Relaxed surfaces of Ru2Si (Pnma)

Miller indices refer to the conventional cell with roughly a = 5.3 Å, b = 4.0 Å, c = 7.4 Å. A slab's termination, or an adsorbate's site, needn't be the most stable one. Unless it was free, the lattice is the bulk crystal's, which may come from another functional.

A (210) slab (40 Ru and 20 Si atoms), relaxed in r2SCAN:
60
Lattice="7.395 0 0 0 9.5828 0 0 0 24.1906" pbc="T T F"
Si 0.814 2.857 7.333
Si 2.883 7.648 7.333
Ru 1.367 0.473 7.453
Ru 2.33 5.265 7.453
Ru 3.231 2.521 7.623
Ru 0.467 7.313 7.623
Ru 4.065 0.07 7.876
Ru 7.027 4.861 7.876
Si 4.641 4.472 8.005
Si 6.452 9.264 8.005
Ru 5.904 2.144 8.122
Ru 5.189 6.935 8.122
Ru 1.598 3.655 9.439
Ru 2.099 8.447 9.439
Si 2.927 1.173 9.62
Si 0.77 5.964 9.62
Ru 0.453 1.05 9.757
Ru 3.244 5.842 9.757
Ru 4.227 3.197 10.079
Ru 6.865 7.988 10.079
Ru 5.279 0.64 10.304
Si 6.695 3.133 10.25
Ru 5.813 5.431 10.304
Si 4.397 7.925 10.25
Ru 2.112 2.233 11.627
Ru 1.586 7.024 11.627
Si 2.985 4.51 11.794
Si 0.713 9.301 11.794
Ru 0.496 4.465 11.891
Ru 3.202 9.257 11.891
Ru 6.899 1.771 12.3
Ru 4.193 6.563 12.3
Si 4.41 1.727 12.396
Si 6.682 6.518 12.396
Ru 5.283 4.004 12.564
Ru 5.809 8.795 12.564
Ru 1.582 0.805 13.887
Si 0.7 3.103 13.94
Ru 2.116 5.597 13.887
Si 2.998 7.894 13.94
Ru 3.168 3.04 14.112
Ru 0.53 7.831 14.112
Ru 4.151 0.394 14.434
Ru 6.942 5.186 14.434
Si 6.625 0.272 14.571
Si 4.468 5.063 14.571
Ru 5.797 2.581 14.752
Ru 5.296 7.372 14.752
Ru 1.491 4.093 16.068
Ru 2.206 8.884 16.068
Si 2.754 1.764 16.185
Si 0.943 6.555 16.185
Ru 0.368 1.375 16.315
Ru 3.33 6.167 16.315
Ru 4.164 3.715 16.568
Ru 6.928 8.506 16.568
Ru 5.065 0.972 16.738
Ru 6.028 5.763 16.738
Si 6.581 3.379 16.857
Si 4.512 8.171 16.857

A (013) slab (40 Ru and 20 Si atoms), relaxed in r2SCAN:
60
Lattice="5.2624 0 0 0 14.1065 0 0 0 23.2898" pbc="T T F"
Ru 1.093 4.232 7.336
Ru 1.538 11.285 7.336
Si 1.551 1.813 7.362
Ru 2.55 6.417 7.449
Si 1.08 8.866 7.362
Ru 0.082 13.47 7.449
Ru 4.346 2.03 7.541
Ru 3.547 9.083 7.541
Si 3.935 4.43 7.61
Si 3.959 11.484 7.61
Ru 5.153 6.791 7.66
Ru 2.741 13.844 7.66
Ru 2.512 3.154 9.326
Ru 0.119 10.207 9.326
Ru 0.842 0.843 9.427
Si 1.046 5.529 9.411
Ru 1.79 7.896 9.427
Si 1.585 12.583 9.411
Si 3.629 1.034 9.584
Si 4.265 8.088 9.584
Ru 5.149 3.422 9.741
Ru 3.525 5.731 9.7
Ru 2.744 10.476 9.741
Ru 4.368 12.784 9.7
Ru 0.107 6.798 11.353
Ru 2.524 13.852 11.353
Si 1.038 2.199 11.526
Ru 1.746 4.518 11.526
Si 1.593 9.252 11.526
Ru 0.885 11.572 11.526
Ru 3.516 2.302 11.764
Si 4.224 4.621 11.764
Ru 4.377 9.355 11.764
Si 3.67 11.674 11.764
Ru 5.156 0.021 11.936
Ru 2.738 7.075 11.936
Ru 0.113 3.398 13.549
Ru 2.518 10.451 13.549
Ru 1.737 1.089 13.59
Ru 0.894 8.142 13.59
Si 1.634 5.786 13.706
Si 0.998 12.839 13.706
Si 4.216 1.29 13.879
Ru 4.421 5.977 13.862
Si 3.677 8.344 13.879
Ru 3.473 13.03 13.862
Ru 2.75 3.666 13.964
Ru 5.143 10.719 13.964
Ru 0.11 0.029 15.63
Ru 2.522 7.083 15.63
Si 1.328 2.389 15.68
Ru 0.916 4.79 15.749
Si 1.304 9.443 15.68
Ru 1.715 11.844 15.749
Ru 2.713 0.403 15.841
Ru 5.181 7.456 15.841
Si 3.711 5.007 15.927
Si 4.182 12.06 15.927
Ru 4.169 2.588 15.954
Ru 3.725 9.642 15.954

A (001) slab (16 Ru and 8 Si atoms), relaxed in r2SCAN:
24
Lattice="4.0043 0 0 0 5.2624 0 0 0 28.247" pbc="T T F"
Ru 1.001 1.399 7.474
Si 1.001 4.162 7.612
Ru 3.003 2.651 8.313
Ru 3.003 5.172 8.762
Si 1.001 0.994 9.773
Ru 1.001 3.513 9.951
Ru 3.003 1.785 10.826
Si 3.003 4.246 11.121
Ru 1.001 0.08 12.019
Ru 1.001 2.711 12.571
Si 3.003 1.577 13.368
Ru 3.003 4.382 13.635
Ru 1.001 0.881 14.612
Si 1.001 3.686 14.879
Ru 3.003 2.551 15.676
Ru 3.003 5.182 16.228
Si 1.001 1.017 17.126
Ru 1.001 3.478 17.421
Ru 3.003 1.749 18.296
Si 3.003 4.269 18.474
Ru 1.001 0.091 19.485
Ru 1.001 2.611 19.934
Si 3.003 1.1 20.635
Ru 3.003 3.863 20.773

A (010) slab (24 Ru and 12 Si atoms), relaxed in r2SCAN:
36
Lattice="5.2624 0 0 0 7.395 0 0 0 24.4307" pbc="T T F"
Ru 1.707 0.632 7.207
Si 4.24 0.606 7.2
Si 1.609 3.091 7.2
Ru 4.338 3.066 7.207
Ru 2.597 5.292 7.312
Ru 5.228 5.801 7.312
Ru 0.866 4.192 9.195
Si 3.71 4.356 9.19
Si 1.079 6.736 9.19
Ru 3.497 6.901 9.195
Ru 0.063 1.587 9.253
Ru 2.694 2.11 9.253
Ru 1.766 0.484 11.218
Si 4.217 0.723 11.225
Si 1.586 2.974 11.225
Ru 4.397 3.213 11.218
Ru 2.555 5.262 11.193
Ru 5.187 5.831 11.193
Ru 0.076 1.564 13.237
Ru 2.707 2.133 13.237
Ru 0.866 4.182 13.213
Si 3.676 4.421 13.206
Si 1.045 6.672 13.206
Ru 3.497 6.911 13.213
Ru 1.765 0.494 15.236
Si 4.184 0.659 15.241
Si 1.552 3.039 15.241
Ru 4.396 3.203 15.236
Ru 2.568 5.285 15.178
Ru 5.199 5.808 15.178
Ru 0.034 1.594 17.119
Ru 2.665 2.103 17.119
Ru 0.924 4.329 17.224
Si 3.653 4.304 17.23
Si 1.022 6.789 17.23
Ru 3.555 6.763 17.224
